Relaxed structures: amorphous SiO2/HfO2 with an oxide layer of 75% Bi and 25% Sn

Each slab has the added oxide between SiO2 below and HfO2 above. Learned potentials melted, quenched and relaxed it. DFT then relaxed only its middle, for up to 12 steps.

A slab (Bi6Hf24O109Si24Sn2), relaxed in r2SCAN:
165
Lattice="10.5 0 0 0 10.5 0 0 0 30" pbc="T T F"
O 10.183 8.895 5.385
O 0.717 1.18 5.608
O 10.373 3.712 5.734
O 9.416 6.224 5.656
O 7.665 4.291 6.006
O 4.187 0.811 6.103
O 5.076 3.48 6.148
Si 0.645 10.102 6.08
Si 9.2 7.764 6.151
O 7.568 8.087 6.205
O 2.205 9.547 6.236
O 2.51 2.918 6.285
Si 9.216 4.729 6.31
Si 0.905 2.618 6.411
O 4.89 8.663 6.558
Si 3.995 2.358 6.677
O 5.842 6.102 6.715
Si 6.223 4.49 6.753
Si 3.746 9.859 6.776
Si 6.169 7.696 7.014
O 10.27 10.38 7.413
O 9.73 7.758 7.686
O 9.373 4.705 7.94
O 0.59 2.769 8.031
O 4.166 2.169 8.297
O 6.368 3.982 8.281
Si 9.988 9.17 8.427
O 3.679 10.112 8.396
O 6.127 0.39 8.578
O 6.428 7.874 8.637
Si 10.389 3.931 8.953
O 0.977 9.071 9.047
Si 4.596 0.791 9.059
O 8.571 9.499 9.104
O 0.966 4.848 9.723
Si 7.15 9.944 9.743
Si 6.282 4.758 9.765
O 5.155 6.004 9.934
O 9.446 3.211 10.097
Si 6.367 7.156 10.05
O 7.473 5.909 10.156
O 4.365 1.069 10.61
Si 1.242 9.58 10.602
O 6.538 8.661 10.743
O 1.881 0.565 10.829
O 7.772 0.377 10.941
O 2.558 3.174 10.935
O 6.114 3.645 10.925
Si 1.592 4.464 11.187
O 2.171 8.43 11.244
Si 3.003 1.65 11.332
O 10.252 9.687 11.267
Si 9.538 3.101 11.717
O 2.263 5.791 11.806
Si 9.067 0.107 11.904
O 0.34 3.976 12.131
O 9.685 1.574 12.228
Si 2.612 7.299 12.316
Si 6.555 3.231 12.449
O 4.272 7.36 12.42
O 8.185 3.679 12.48
O 3.393 1.738 12.87
O 6.385 1.711 12.861
O 8.683 9.852 13.29
O 6.662 8.231 13.455
O 5.822 4.099 13.625
Si 5.18 7.641 13.718
O 1.976 7.685 13.744
Bi 4.815 0.886 14.116
Si 8.103 8.602 14.134
O 9.037 7.261 14.225
O 5.404 6.323 14.646
O 2.55 4.802 14.688
Bi 8.311 5.121 14.724
O 4.486 8.731 14.699
O 2.514 0.235 14.785
O 10.293 4.395 14.896
Sn 4.461 4.485 15.081
Bi 2.521 8.784 15.479
O 4.209 2.511 15.567
Si 1.257 4.515 15.621
O 7.99 9.038 15.728
O 1.385 2.946 16.236
Sn 2.67 1.346 16.512
O 8.071 3.897 16.644
Bi 9.574 7.781 16.643
Bi 9.783 2.258 16.704
O 7.858 6.446 16.682
O 1.081 5.546 16.844
Bi 5.851 7.354 16.779
O 4.691 5.371 16.871
O 4.132 10.481 16.924
O 0.881 0.364 16.981
O 10.017 3.627 18.365
Hf 7.899 4.857 18.419
O 9.463 9.024 18.485
O 2.666 1.31 18.64
O 6.238 9.063 18.599
O 9.493 1.113 18.715
O 2.732 3.941 18.674
O 6.095 3.876 18.659
O 9.626 6.267 18.66
O 6.229 6.385 18.701
O 6.24 1.087 18.8
O 2.738 6.465 18.805
O 2.611 9.256 18.765
Hf 1.052 5.15 18.891
Hf 4.465 10.346 18.942
Hf 4.413 5.069 19.009
Hf 0.916 10.356 18.981
Hf 7.848 10.324 19.169
O 8.058 3.639 20.12
Hf 6.197 2.538 20.211
Hf 9.741 2.534 20.246
Hf 2.701 2.578 20.25
Hf 2.636 7.816 20.245
Hf 9.588 7.605 20.25
Hf 6.202 7.695 20.292
O 0.759 8.849 20.367
O 4.458 8.853 20.394
O 4.442 3.64 20.517
O 0.925 3.681 20.451
O 0.927 1.109 20.618
O 4.375 1.114 20.633
O 0.881 6.357 20.64
O 7.923 8.921 20.566
O 7.938 1.14 20.74
O 4.503 6.337 20.688
O 7.906 6.384 20.71
O 2.671 2.263 22.358
O 6.171 2.261 22.358
O 9.677 2.265 22.359
O 2.67 7.513 22.356
O 6.174 7.509 22.354
O 9.682 7.515 22.357
O 2.668 4.985 22.555
O 6.17 4.983 22.551
O 9.671 4.986 22.551
O 2.672 10.236 22.557
O 6.171 10.233 22.552
O 9.674 10.236 22.556
Hf 4.421 0.849 22.843
Hf 7.921 0.848 22.843
Hf 0.922 0.851 22.844
Hf 0.92 6.102 22.84
Hf 4.419 6.098 22.836
Hf 7.92 6.098 22.839
Hf 2.667 3.513 23.943
Hf 6.168 3.511 23.943
Hf 9.671 3.515 23.943
Hf 2.672 8.762 23.943
Hf 6.171 8.759 23.941
Hf 9.674 8.764 23.945
O 0.921 2.221 24.316
O 4.419 2.216 24.316
O 7.917 2.216 24.314
O 0.921 7.469 24.317
O 4.422 7.464 24.31
O 7.922 7.466 24.31
O 0.917 4.663 24.37
O 4.42 4.657 24.364
O 7.919 4.659 24.366
O 0.923 9.911 24.373
O 4.423 9.906 24.368
O 7.92 9.908 24.369

A slab (Bi6Hf24O109Si24Sn2), relaxed in r2SCAN:
165
Lattice="10.5 0 0 0 10.5 0 0 0 30" pbc="T T F"
O 1.71 0.561 5.471
O 2.025 3.406 5.598
O 8.828 3.955 5.91
O 2.77 6.049 5.861
O 9.518 6.581 5.851
O 10.242 9.147 5.945
O 4.935 7.755 5.974
O 2.35 8.626 5.979
Si 1.447 2 6.192
O 10.325 1.927 6.315
Si 1.227 9.735 6.314
O 7.623 1.511 6.42
Si 3.375 7.465 6.429
O 7.717 8.217 6.525
Si 2.111 4.739 6.575
Si 9.323 7.994 6.633
Si 8.882 2.516 6.687
Si 9.522 5.212 6.693
Si 6.15 8.318 6.945
O 5.924 9.937 7.038
O 0.576 4.932 7.073
Si 6.875 0.625 7.586
O 2.175 1.933 7.649
O 3.033 4.495 7.87
O 1.116 10.161 7.904
O 8.635 5.38 8.061
O 3.365 7.484 8.055
O 9.944 7.774 8.139
O 8.842 2.826 8.284
O 5.944 7.46 8.325
O 8.086 10.448 8.431
O 5.98 1.523 8.578
Si 1.67 0.915 8.802
Si 8.258 4.146 9.036
Si 4.543 7.228 9.144
O 6.67 3.954 9.259
Si 3.391 4.485 9.432
O 3.013 0.302 9.566
Si 5.789 2.683 9.724
Si 10.061 7.931 9.743
O 4.238 3.153 9.799
O 4.332 5.772 9.798
O 0.694 1.375 9.946
Si 8.391 10.363 10.006
O 4.303 8.426 10.201
O 9.683 9.436 10.184
O 1.995 4.482 10.251
O 1.031 7.636 10.367
O 8.868 4.377 10.495
O 8.984 6.969 10.467
O 7.061 9.702 10.631
O 8.773 1.285 10.691
Si 3.538 9.777 10.699
O 6.254 2.302 11.227
Si 10.279 1.58 11.273
Si 9.114 5.681 11.432
Si 1.174 4.343 11.635
O 4.698 10.472 11.624
O 0.263 3.039 11.724
O 2.326 9.422 11.703
O 0.154 5.553 11.941
Si 1.532 8.006 11.896
Si 6.159 9.81 11.958
O 2.568 6.956 12.527
O 10.422 0.726 12.633
O 8.079 5.801 12.638
O 6.046 8.415 12.708
Si 6.686 2.016 12.775
O 2.258 4.218 12.837
O 0.238 8.231 12.849
O 6.899 0.377 12.935
O 8.128 2.541 13.287
O 5.006 5.693 13.49
Hf 6.602 6.739 13.531
Bi 3.364 2.276 13.741
O 5.469 2.409 13.771
Sn 3.124 5.674 13.917
Sn 9.148 1.002 14.157
Si 0.204 8.599 14.434
O 9.445 9.582 14.734
O 1.71 8.962 14.953
O 3.502 3.903 15.057
O 6.94 7.165 15.357
O 2.987 1.04 15.53
O 10.42 7.348 15.457
Bi 4.2 9.728 15.456
O 7.815 0.931 15.66
O 10.376 1.325 15.749
O 2.589 6.187 15.742
Hf 1.544 7.716 16.742
Bi 6.279 2.41 16.78
Bi 8.409 6.824 16.824
Hf 1.473 1.281 16.966
Hf 3.05 4.446 17.039
O 3.399 8.678 17.049
O 5.205 0.048 17.111
Hf 8.959 0.127 17.102
O 1.589 3.2 17.257
O 0.668 9.571 17.409
O 8.29 8.833 17.548
O 4.335 3.112 17.77
O 7.124 4.09 17.788
O 0.542 6.503 17.991
O 7.474 1.149 18.217
O 3.402 5.868 18.384
O 2.727 0.709 18.501
O 10.334 1.099 18.495
O 7.118 6.584 18.633
Hf 4.211 9.798 18.719
O 2.556 8.641 19.523
Hf 0.842 9.711 19.467
Hf 6.989 4.747 19.662
O 5.191 8.352 19.695
O 0.34 4.036 19.763
O 10.092 8.239 19.846
Bi 3.695 2.473 19.91
Hf 0.123 6.104 19.881
O 5.734 3.161 20.1
Hf 3.715 6.875 20.059
Bi 7.55 8.049 20.07
O 5.057 0.667 20.21
Hf 7.058 1.583 20.152
Hf 10.218 2.271 20.222
O 8.326 3.159 20.157
O 5.312 5.752 20.636
O 8.624 5.877 20.584
O 8.739 0.605 20.684
O 1.339 0.764 20.68
O 1.902 6.059 20.7
O 3.469 1.892 22.301
O 6.97 1.899 22.306
O 10.463 1.896 22.295
O 3.478 7.14 22.296
O 6.985 7.147 22.3
O 10.468 7.142 22.291
O 3.475 4.613 22.497
O 6.974 4.62 22.503
O 10.473 4.614 22.492
O 3.477 9.865 22.488
O 6.975 9.869 22.495
O 10.471 9.868 22.485
Hf 1.722 0.48 22.774
Hf 5.225 0.483 22.786
Hf 8.722 0.487 22.78
Hf 1.724 5.726 22.778
Hf 5.225 5.731 22.785
Hf 8.727 5.735 22.782
Hf 3.47 3.142 23.888
Hf 6.971 3.149 23.892
Hf 10.47 3.143 23.884
Hf 3.476 8.394 23.879
Hf 6.98 8.397 23.885
Hf 10.474 8.396 23.875
O 1.715 1.846 24.249
O 1.724 7.099 24.244
O 5.217 1.849 24.262
O 8.723 1.854 24.258
O 1.721 4.29 24.312
O 5.219 4.293 24.317
O 8.724 4.297 24.313
O 5.23 7.1 24.255
O 8.734 7.103 24.257
O 1.725 9.54 24.299
O 5.225 9.54 24.309
O 8.727 9.547 24.306

A slab (Bi6Hf24O109Si24Sn2), relaxed in r2SCAN:
165
Lattice="10.5 0 0 0 10.5 0 0 0 30" pbc="T T F"
O 8.546 9.016 5.347
O 9.991 1.163 5.544
O 8.214 6.169 5.577
O 1.482 3.083 5.972
O 9.409 3.753 5.989
Si 7.879 7.685 6.11
Si 9.007 10.452 6.098
O 6.736 4.058 6.173
O 7.59 0.715 6.315
Si 10.462 2.546 6.333
O 2.165 5.665 6.256
O 6.249 7.796 6.266
Si 8.198 4.75 6.42
O 4.088 3.887 6.593
O 3.49 7.952 6.559
Si 2.477 4.132 6.74
O 5.176 10.099 6.782
Si 4.969 8.501 7.004
Si 5.566 3.624 7.221
Si 2.273 7.023 7.154
O 0.841 7.789 7.203
Si 6.334 0.602 7.334
O 9.816 9.944 7.424
O 5.664 2.043 7.534
O 8.616 7.689 7.548
O 10.492 2.224 7.916
Si 10.016 8.405 7.924
O 8.33 4.993 8.036
O 2.137 4.033 8.325
O 5.89 4.426 8.62
O 4.992 8.235 8.592
O 6.987 0.029 8.699
O 2.608 6.528 8.679
Si 7.31 4.896 9.3
Si 10.401 1.751 9.441
O 0.734 0.372 9.509
Si 2.564 5.133 9.473
O 10.303 8.104 9.468
O 8.837 1.515 9.785
O 2.604 8.987 9.848
Si 4.236 8.796 9.928
Si 7.773 0.336 10.1
O 7.865 6.112 10.21
O 4.71 10.331 10.155
O 4.449 2.383 10.325
O 3.959 4.878 10.281
O 0.464 2.805 10.516
O 1.376 5.257 10.538
O 6.74 3.929 10.619
O 8.521 9.51 10.637
Si 1.647 10.085 10.581
Si 5.056 3.797 10.828
Si 9.804 8.591 10.916
Si 4.1 1.003 11.096
O 4.665 7.893 11.193
O 2.521 0.732 11.29
O 6.912 0.805 11.37
Si 0.624 4.135 11.435
O 0.577 9.363 11.593
O 9.621 4.713 11.679
Si 8.596 5.99 11.694
O 9.423 7.374 11.893
O 5.058 3.818 12.47
O 4.71 0.992 12.576
Si 6.199 0.392 12.821
O 1.461 3.895 12.775
Si 4.725 8.25 12.81
O 7.586 5.709 12.885
O 6.035 9.27 12.99
Bi 7.161 3.477 13.181
O 3.335 8.936 13.244
O 4.924 6.914 13.68
O 6.977 1.19 13.951
Bi 3.216 4.164 13.968
Bi 1.787 8.073 14.429
O 3.083 2.323 14.669
O 6.407 4.348 14.916
Bi 6.565 6.759 15.05
O 1.434 9.805 15.435
Bi 8.582 9.771 15.358
O 9.45 7.824 15.523
O 2.578 6.653 15.913
Sn 2.4 0.985 15.961
O 6.708 8.98 16.038
O 4.139 0.094 16.207
O 0.67 1.923 16.195
O 8.274 2.499 16.657
Hf 6.85 3.767 16.796
O 7.85 5.628 16.94
O 5.377 6.359 16.916
O 4.849 3.456 17.044
Bi 9.981 6.394 16.963
O 9.266 10.251 17.272
Hf 5.245 9.63 17.453
Sn 9.883 1.802 17.669
Hf 3.308 6.596 17.766
O 2.981 1.776 17.93
O 3.775 8.398 18.026
O 6.709 0.416 18.148
Si 3.782 3.161 18.182
O 1.25 7.073 18.414
O 2.677 4.364 18.473
Hf 6.717 6.436 18.546
O 10.091 3.756 18.562
O 9.024 7.423 18.619
O 6.565 8.354 18.675
O 6.935 4.194 18.818
Hf 8.28 9.45 18.91
O 0.828 1.028 19.001
O 8.74 1.149 19.395
O 4.832 5.862 19.364
O 4.588 0.08 19.518
O 4.635 2.821 19.595
Hf 2.797 0.871 19.862
Hf 6.316 0.992 19.971
Hf 1.149 4.232 20.015
Hf 0.315 7.413 20.123
Hf 8.681 4.053 20.165
O 9.838 9.272 20.227
O 9.969 5.594 20.283
Hf 5.51 4.436 20.51
O 7.181 5.734 20.643
Hf 10.3 0.737 20.684
O 2.21 2.623 20.738
O 1.847 6.055 20.736
O 7.229 9.922 20.695
O 7.027 2.802 20.822
O 1.779 9.924 20.755
O 10.158 2.844 20.889
O 3.495 0.882 22.363
O 8.747 0.884 22.371
O 3.494 4.386 22.364
O 8.744 4.387 22.371
O 3.496 7.885 22.363
O 8.747 7.883 22.37
O 0.968 0.889 22.562
O 6.22 0.891 22.562
O 0.966 4.389 22.559
O 6.219 4.39 22.563
O 0.969 7.888 22.561
O 6.22 7.89 22.564
Hf 2.082 2.64 22.847
Hf 2.083 6.139 22.847
Hf 2.084 9.639 22.848
Hf 7.334 2.64 22.854
Hf 7.334 6.14 22.856
Hf 7.335 9.64 22.855
Hf 4.747 0.888 23.948
Hf 4.747 4.389 23.948
Hf 4.747 7.889 23.949
Hf 9.999 0.888 23.954
Hf 9.999 4.388 23.953
Hf 9.999 7.888 23.953
O 3.452 2.637 24.318
O 8.703 2.64 24.327
O 3.454 6.14 24.319
O 8.704 6.14 24.33
O 3.454 9.637 24.321
O 8.705 9.636 24.328
O 0.645 2.64 24.375
O 5.893 2.639 24.376
O 0.647 6.138 24.374
O 5.894 6.138 24.376
O 0.646 9.64 24.374
O 5.893 9.641 24.375

A slab (Bi6Hf24O109Si24Sn2), relaxed in r2SCAN:
165
Lattice="10.5 0 0 0 10.5 0 0 0 30" pbc="T T F"
O 1.194 2.421 5.364
O 9.444 0.815 5.724
O 1.853 4.984 5.747
O 3.773 2.955 5.79
O 1.628 7.661 5.842
O 5.391 8.342 5.998
O 7.312 9.922 6.023
O 5.031 0.62 6.138
Si 2.246 3.444 6.082
O 3.962 6.274 6.068
O 1.341 10.381 6.143
Si 0.433 1.247 6.186
O 9.752 8.802 6.313
Si 2.404 6.354 6.437
O 6.418 5.698 6.569
Si 0.856 8.887 6.581
Si 5.823 9.786 6.612
Si 8.786 10.09 6.576
Si 4.861 2.137 6.697
O 6.269 3.005 6.709
Si 5.295 6.881 6.712
Si 6.443 4.4 7.561
O 0.125 1.775 7.69
O 2.088 3.343 7.681
O 2.34 6.485 8.066
O 4.353 1.982 8.248
O 1.108 8.76 8.178
O 5.719 9.681 8.241
O 8.699 10.322 8.191
O 5.27 7.155 8.314
O 5.158 4.375 8.557
O 7.704 4.504 8.592
Si 0.986 2.712 8.67
Si 1.553 7.498 9.08
Si 5.941 8.342 9.169
O 0.121 3.906 9.317
Si 4.488 3.143 9.368
O 7.508 8.37 9.533
O 0.411 6.585 9.728
Si 8.327 9.792 9.669
O 1.453 1.744 9.889
Si 7.756 4.588 10.211
O 3.336 3.718 10.314
O 2.565 7.847 10.268
O 7.451 0.461 10.381
O 5.472 2.369 10.441
Si 0.061 5.147 10.367
O 5.061 8.612 10.489
O 9.605 9.436 10.595
O 7.884 3.074 10.775
O 9.025 5.38 10.75
O 6.545 5.527 10.799
O 2.929 10.302 10.752
Si 6.889 1.827 11.031
Si 3.558 8.857 11.02
Si 1.896 0.959 11.221
O 0.805 4.767 11.752
O 0.593 0.41 12.083
Si 10.115 9.578 12.133
O 2.754 1.785 12.312
Si 6.558 6.212 12.281
Bi 4.003 3.464 12.379
O 7.061 7.748 12.481
O 6.586 1.623 12.584
O 3.694 8.569 12.624
O 4.977 6.179 12.675
O 0.519 8.38 12.702
O 2.434 6.396 12.891
O 8.824 9.596 13.145
O 7.34 5.148 13.207
Si 1.377 5.192 13.203
Si 3.824 7.104 13.313
O 2.316 3.998 13.766
Si 7.597 8.659 13.755
O 0.306 5.858 14.25
O 6.634 9.792 14.401
Hf 6.618 1.287 14.518
O 4.813 2.432 14.615
Bi 1.106 7.92 14.661
Bi 2.225 1.633 14.851
O 8.242 2.289 14.944
O 3.914 7.189 14.904
O 7.836 7.528 14.923
Bi 8.186 5.424 15.049
O 0.507 2.408 15.73
O 6.06 4.96 15.928
O 10.117 8.74 15.879
O 2.558 10.389 16.085
Sn 4.954 3.252 16.466
O 6.219 1.61 16.606
Sn 9.323 2.353 16.638
Bi 4.895 6.598 16.74
O 3.07 2.399 16.889
O 3.691 4.824 17.087
O 8.253 3.878 17.319
O 8.575 0.571 17.373
Hf 9.657 9.327 17.64
Hf 2.846 0.51 17.923
O 4.76 0.036 18.233
O 0.979 9.936 18.217
O 0.287 2.802 18.431
Hf 2.19 3.911 18.361
O 1.111 5.598 18.387
Hf 6.724 0.975 18.485
O 5.599 2.929 18.581
O 6.146 5.889 18.743
O 9.295 7.501 18.669
Hf 7.277 4.237 19.016
O 6.843 9.504 19.141
O 3.994 7.669 19.218
O 2.889 2.175 19.353
O 8.023 2.264 19.564
O 9.444 9.939 19.69
O 3.479 4.605 19.85
Hf 10.498 6.061 19.875
O 2.873 10.061 19.911
O 8.904 4.782 19.985
Hf 4.777 9.428 20.013
Hf 9.937 2.76 20.241
Hf 4.789 6.161 20.207
Hf 4.501 2.771 20.344
Hf 0.919 9.773 20.258
Bi 8.193 8.425 20.379
O 5.587 0.979 20.601
O 0.736 4.311 20.765
O 5.92 4.321 20.813
O 0.695 7.814 20.77
O 0.592 1.143 20.855
O 5.859 7.856 20.894
O 4.587 2.666 22.445
O 9.837 2.667 22.443
O 4.586 6.169 22.443
O 9.836 6.169 22.442
O 4.586 9.666 22.442
O 9.836 9.669 22.441
O 1.865 2.66 22.639
O 7.114 2.661 22.64
O 1.865 6.158 22.639
O 7.115 6.159 22.641
O 1.864 9.66 22.639
O 7.114 9.66 22.638
Hf 0.751 0.91 22.928
Hf 6.001 0.909 22.927
Hf 0.752 4.41 22.927
Hf 6.002 4.411 22.928
Hf 0.752 7.91 22.925
Hf 6.002 7.91 22.927
Hf 3.337 2.659 24.029
Hf 8.588 2.66 24.029
Hf 3.337 6.159 24.028
Hf 8.588 6.16 24.027
Hf 3.338 9.658 24.027
Hf 8.588 9.66 24.028
O 4.633 0.911 24.399
O 9.883 0.915 24.401
O 4.632 4.414 24.4
O 9.883 4.415 24.397
O 4.633 7.914 24.4
O 9.883 7.915 24.398
O 2.192 0.909 24.453
O 7.442 0.91 24.452
O 2.192 4.409 24.453
O 7.442 4.41 24.456
O 2.192 7.908 24.451
O 7.443 7.91 24.453

A slab (Bi6Hf24O109Si24Sn2), relaxed in r2SCAN:
165
Lattice="10.5 0 0 0 10.5 0 0 0 29" pbc="T T F"
O 4.05 3.231 5.043
O 6.595 4.036 5.116
O 1.349 4.02 5.296
O 7.47 6.649 5.307
O 6.12 1.372 5.453
O 3.249 5.728 5.526
O 5.039 7.69 5.462
Si 5.555 2.891 5.628
O 9.084 4.483 5.715
O 6.96 9.418 5.663
Si 2.902 4.169 5.776
Si 7.578 5.099 5.88
Si 6.583 7.89 5.943
O 8.576 0.774 6.135
Si 0.034 3.964 6.28
Si 3.808 7.034 6.29
Si 7.029 0.372 6.389
O 2.605 8.134 6.4
O 0.534 10.145 6.632
O 0.008 2.388 6.668
Si 9.966 0.881 6.945
O 5.448 2.96 7.235
Si 1.488 8.949 7.286
O 2.979 3.756 7.367
O 6.995 5.216 7.416
O 0.316 5.029 7.472
O 6.71 7.757 7.567
O 4.504 6.445 7.664
O 0.514 7.755 7.842
O 6.599 0.377 8.014
Si 6.077 6.374 8.134
Si 4.164 3.02 8.191
O 2.411 9.719 8.371
O 9.461 0.794 8.474
Si 0.559 6.25 8.483
O 3.743 1.508 8.6
O 1.288 1.698 9.093
O 2.032 5.83 9.14
Si 2.544 0.618 9.222
O 4.253 4.036 9.434
O 9.905 6.484 9.616
Si 6.509 0.356 9.656
O 6.101 6.165 9.723
O 10.407 4.145 9.905
Si 2.922 4.796 10.044
Si 9.52 0.618 10.11
Si 0.759 2.81 10.17
O 5.939 9.421 10.176
O 7.955 0.489 10.397
O 5.707 1.568 10.385
O 2.142 3.509 10.724
O 2.766 0.263 10.755
O 10.065 1.969 10.901
Si 10.144 5.48 10.882
O 10.368 10.007 10.95
O 3.716 5.717 11.108
Si 5.35 5.992 11.164
Bi 7.551 3.497 11.435
O 0.975 6.021 11.644
Si 5.778 8.984 11.748
O 5.254 7.455 11.826
O 8.966 5.091 11.891
Bi 4.161 1.44 11.982
O 6.018 4.816 11.991
Bi 2.444 7.739 11.977
O 7.196 8.932 12.497
O 4.679 9.923 12.453
Si 0.156 10.048 12.606
O 0.901 8.691 12.985
O 0.999 0.816 13.21
O 7.285 2.508 13.216
O 9.266 10.148 13.388
O 1.798 3.168 13.725
O 2.959 6.778 13.772
Si 7.888 9.482 13.848
Bi 1.191 5.191 13.998
O 4.917 1.706 14.193
Si 0.815 2.03 14.335
Si 6.507 1.685 14.392
O 6.96 0.111 14.511
O 9.81 2.584 14.548
O 8.099 8.315 14.948
O 9.746 5.297 15.151
O 4.543 8.73 15.534
Bi 3.352 0.066 15.56
O 1.364 1.555 15.785
O 7.029 2.328 15.798
Sn 3.23 7.241 15.794
Hf 8.701 3.623 15.859
O 7.35 5.253 15.903
O 2.072 5.564 15.944
Sn 8.722 6.777 15.958
O 1.899 8.786 15.956
Bi 6.156 9.033 17.137
O 4.798 6.684 17.204
O 4.965 0.475 17.267
O 10.253 3.568 17.309
O 10.212 7.214 17.293
O 5.171 3.629 17.645
O 10.403 0.08 17.672
O 2.456 0.151 17.682
O 7.604 0.264 17.709
O 7.611 7.055 17.661
O 2.302 3.565 17.81
O 7.737 3.603 17.767
Hf 1.089 1.825 17.87
Hf 6.403 1.91 17.949
Hf 1.23 5.306 17.871
Hf 6.334 5.285 17.891
O 2.306 7.126 17.861
Hf 1.123 8.934 17.918
O 4.868 8.849 18.939
Hf 8.967 0.066 19.176
Hf 3.805 0.155 19.206
Hf 3.792 3.595 19.201
O 10.175 5.401 19.223
Hf 3.801 7.093 19.216
Hf 8.948 7.199 19.231
Hf 9.09 3.635 19.263
O 4.962 1.841 19.447
O 10.178 1.927 19.357
O 4.945 5.413 19.449
O 10.208 8.773 19.398
O 2.407 1.811 19.625
O 2.407 5.344 19.617
O 7.616 5.368 19.624
O 2.411 8.951 19.638
O 7.647 1.911 19.663
O 7.717 8.863 19.676
O 3.561 0.126 21.317
O 8.81 0.126 21.31
O 3.559 3.622 21.318
O 8.808 3.623 21.312
O 3.556 7.12 21.311
O 8.806 7.121 21.306
O 1.031 0.125 21.511
O 6.278 0.121 21.508
O 1.028 3.623 21.512
O 6.277 3.62 21.51
O 1.025 7.123 21.5
O 6.276 7.122 21.5
Hf 2.145 1.875 21.802
Hf 7.394 1.872 21.795
Hf 2.142 5.374 21.795
Hf 7.392 5.372 21.789
Hf 2.142 8.872 21.793
Hf 7.392 8.871 21.787
Hf 4.807 0.119 22.902
Hf 10.056 0.121 22.898
Hf 4.806 3.621 22.903
Hf 10.053 3.623 22.901
Hf 4.805 7.12 22.895
Hf 10.053 7.122 22.892
O 0.699 1.873 23.325
O 3.508 1.875 23.281
O 5.951 1.869 23.321
O 8.757 1.875 23.272
O 0.698 5.375 23.319
O 3.506 5.375 23.273
O 5.95 5.373 23.317
O 8.755 5.377 23.268
O 0.7 8.869 23.317
O 3.508 8.87 23.267
O 5.952 8.868 23.317
O 8.757 8.873 23.263
